Relaxed point defects in LiKMnAs2O6 (P21)

Each is one defect in a periodic cell, named by the atoms that it adds and removes. Nearby atoms may have rearranged, and its site needn't be the most stable one. Unless it was free, the lattice is the bulk crystal's, which may come from another functional.

One O vacancy (As16K8Li8Mn8O47), relaxed in r2SCAN+U:
87
Lattice="-8.0796 -8.2031 0.2831 8.0796 -8.2031 -0.2831 -23.3026 0 11.5195" pbc="T T T"
Mn 5.999 -8.775 -0.064
As 3.011 -7.668 0.137
Mn -2.089 -8.734 0.241
As -5.105 -7.676 0.41
As 0.747 -9.951 0.532
As -7.341 -9.962 0.785
O 1.68 -11.274 0.98
O 4.351 -8.284 1.04
O 2.703 -6.2 1.03
O -0.501 -13.977 1.122
O 1.633 -8.537 1.113
O -6.407 -11.28 1.255
O -3.767 -8.29 1.327
O -5.413 -6.185 1.258
O -0.695 -9.825 1.408
O -6.478 -8.544 1.352
O -8.786 -9.859 1.664
Li 1.433 -6.815 2.332
Li -7.026 -6.391 2.359
K -3.054 -6.028 2.613
K -10.95 -5.976 2.825
K -4.709 -10.099 3.047
K -4.651 -1.953 3.025
Li -8.679 -10.457 3.516
Li -8.683 -2.297 3.537
O -6.916 -14.023 4.22
O -6.927 -5.758 4.222
O -9.241 -12.706 4.497
O -7.108 -9.919 4.482
O -9.243 -4.451 4.523
O -9.3 -15.437 4.577
O -11.952 -12.406 4.615
O -10.282 -10.32 4.632
O -11.96 -4.192 4.563
O -10.311 -2.094 4.629
O -9.306 -7.186 4.658
O -15.175 -9.872 4.758
As -8.38 -14.119 5.075
As -8.371 -5.859 5.104
As -10.576 -11.806 5.485
As -10.613 -3.585 5.476
Mn -13.607 -4.694 5.634
Mn -13.628 -12.887 5.669
Mn -9.69 -8.79 5.887
As -12.686 -7.666 6.046
As -12.728 -15.846 6.06
As -6.855 -9.98 6.123
Mn -17.79 -8.788 6.172
As -14.933 -9.943 6.403
O -13.977 -11.254 6.85
O -11.345 -8.288 6.948
O -12.994 -6.186 6.903
O -14.009 -3.105 6.859
O -13.055 -14.386 6.951
O -16.204 -13.982 7.025
O -8.297 -9.878 7.008
O -14.071 -8.528 6.979
O -16.23 -5.878 7.002
O -14.059 -0.378 6.982
O -19.434 -8.241 7.219
O -16.377 -9.869 7.281
Li -14.636 -6.441 7.981
Li -14.687 -14.489 8.11
K -18.528 -14.213 8.536
K -18.625 -5.964 8.475
K -12.329 -10.082 8.686
K -20.403 -10.077 8.937
Li -16.31 -10.617 9.151
Li -24.358 -10.501 9.443
O -22.631 -13.959 10.111
O -14.743 -9.907 10.098
O -19.603 -12.354 10.158
O -17.962 -10.234 10.196
O -22.667 -5.68 10.219
O -16.834 -4.4 10.156
O -19.557 -4.161 10.217
O -16.963 -7.127 10.28
O -22.79 -9.884 10.409
O -24.969 -4.377 10.421
O -25.993 -10.259 10.516
O -24.977 -7.072 10.714
As -24.068 -14.032 11.001
As -18.236 -11.739 11.049
Mn -21.229 -12.865 11.235
As -24.049 -5.727 11.282
Mn -21.219 -4.684 11.263
As -26.288 -11.735 11.388
